Relaxed structures from a DFT study of these cases:
- an inhibitor layer of butyltrihydroxysilane (bound by Si(nBu)(OH)3 + NH2* → SiC4H11O3* + NH3) on amorphous Si3N4 with 4.3 NH2 and 4.3 NH per nm²
- a full inhibitor layer of butyltrihydroxysilane (bound by Si(nBu)(OH)3 + NH2* → SiC4H11O3* + NH3) on amorphous Si3N4 with 4.3 NH2 and 4.3 NH per nm²

They can include metastable forms and reference structures, such as a clean host or a free molecule. Learned potentials proposed many of the starting structures, and made any amorphous part.

A slab (C12H55N43O9Si34), relaxed in r2SCAN+rVV10 with the first 39 atoms held:
153
Lattice="10.7284 0 0 0.5929 10.8538 0 0 0 32.5" pbc="T T F"
H 2.188 4.547 6
H 5.754 2.33 6.18
H 10.494 4.261 6.169
H 3.997 7.335 6.398
H 6.981 8.052 6.418
H 3.483 2.948 6.589
H 6.258 10.457 6.727
H 5.228 4.859 6.786
Si 1.007 4.577 6.898
H 1.956 8.568 7.009
H 10.335 1.802 7.179
N 3.734 6.919 7.282
Si 5.192 1.868 7.478
N 3.711 2.662 7.536
N 8.811 6.255 7.483
H 2.967 10.382 7.474
N 5.474 0.144 7.553
H 8.732 0.884 7.606
H 11.187 8.916 7.608
N 0.959 6.191 7.706
Si 7.428 7.49 7.714
N 8.138 0.096 7.828
Si 4.791 5.75 7.882
Si 2.231 7.385 7.867
N 10.335 8.554 8.019
N 1.193 3.546 8.275
Si 10.277 6.88 8.401
N 3.258 10.443 8.433
Si 10.619 2.415 8.501
N 6.178 6.616 8.522
Si 6.697 0.455 8.707
N 6.376 2.136 8.839
Si 2.889 3.427 8.774
Si 9.291 9.658 8.783
Si 8.696 4.95 8.914
N 7.897 8.588 8.904
N 9.094 3.269 8.985
N 3.942 4.813 9.137
N 2.371 7.853 9.543
Si 2.264 0.795 9.616
N 0.546 1.144 9.558
Si 3.481 9.26 9.634
Si 7.494 3.029 9.85
N 9.788 5.972 9.786
N 7.276 4.747 9.896
N 3.089 2.256 9.992
N 4.979 8.637 9.99
Si 6.629 8.939 10.017
Si 6.41 6.198 10.218
N 7.1 10.541 10.336
N 9.646 10.542 10.298
Si 3.923 5.072 10.824
N 3.407 10.556 10.821
Si 10.523 0.279 10.886
Si 1.988 7.051 11.09
N 4.998 6.268 11.226
N 6.933 7.64 11.155
N 2.3 5.326 11.279
Si 10.029 5.748 11.445
N 7.78 2.462 11.471
Si 8.428 10.351 11.496
Si 3.653 2.438 11.624
N 4.637 3.778 11.611
Si 4.799 7.938 11.623
N 0.966 9.686 11.593
N 0.399 7.044 11.72
N 10.497 4.108 11.796
N 3.07 7.979 12.14
N 4.722 1.258 12.259
N 10.469 1.352 12.266
Si 9.414 2.768 12.284
Si 1.418 4.233 12.343
N 8.982 8.852 12.284
Si 4.353 10.706 12.284
Si 10.644 8.555 12.361
N 2.195 2.686 12.547
H 5.067 4.024 12.499
N 8.716 6.045 12.502
Si 7.929 7.533 12.544
Si 6.439 1.763 12.579
N 5.195 9.274 12.677
Si 2.148 9.347 12.801
N 7.337 0.344 12.882
Si 1.251 1.404 13.22
H 8.558 5.352 13.226
H 6.067 9.382 13.17
N 2.902 10.82 13.333
H 3.372 6.843 13.707
O 1.333 4.89 13.839
N 0.865 8.743 13.845
H 7.978 10.725 13.784
N 6.207 2.84 13.867
N 9.046 3.211 13.922
O 7.125 7.667 13.946
H 6.927 3.472 14.179
H 5.364 2.862 14.422
H 9.875 3.576 14.381
O 3.591 6.235 14.439
H 8.687 2.456 14.497
H 1.001 7.953 14.466
O 0.862 1.762 14.77
H 10.919 9.897 14.912
Si 2.427 5.25 15.008
H 2.695 3.09 15.432
O 7.982 9.725 15.421
O 3.234 3.89 15.458
Si 7.418 8.197 15.481
H 5.088 8.645 15.629
H 8.904 9.965 15.64
H 2.993 10.603 15.573
O 10.6 10.59 15.567
H 0.546 6.488 15.927
Si 0.491 0.737 16.026
O 8.632 7.301 16.131
C 5.78 8.162 16.333
C 1.435 6.023 16.378
H 5.419 7.128 16.391
O 2.458 10.765 16.364
H 8.429 6.421 16.453
H 2.568 7.853 16.639
H 1.029 5.22 17.008
H 9.91 2.426 17.165
C 2.146 7.054 17.26
C 10.686 1.72 17.491
H 1.657 3.073 17.459
H 6.076 9.874 17.62
C 5.705 8.846 17.701
H 3.002 6.59 17.767
H 11.109 8.156 17.768
H 4.657 8.925 18.008
H 10.193 1.047 18.201
C 1.097 2.473 18.186
C 1.209 7.668 18.295
H 7.545 8.072 18.521
H 1.817 1.751 18.584
H 2.329 9.489 18.635
H 6.136 7.078 18.844
C 6.484 8.117 18.791
H 10.626 4.108 18.902
H 0.76 6.864 18.889
H 2.311 4.745 19.246
C 1.902 8.665 19.212
C 0.622 3.39 19.307
H 2.716 8.187 19.765
H 1.208 9.085 19.943
H 10.805 2.797 20.05
C 1.77 4.135 19.974
H 6.694 9.809 20.129
C 6.331 8.779 20.154
H 2.485 3.436 20.413
H 5.282 8.81 20.456
H 1.417 4.797 20.766
H 6.887 8.248 20.927
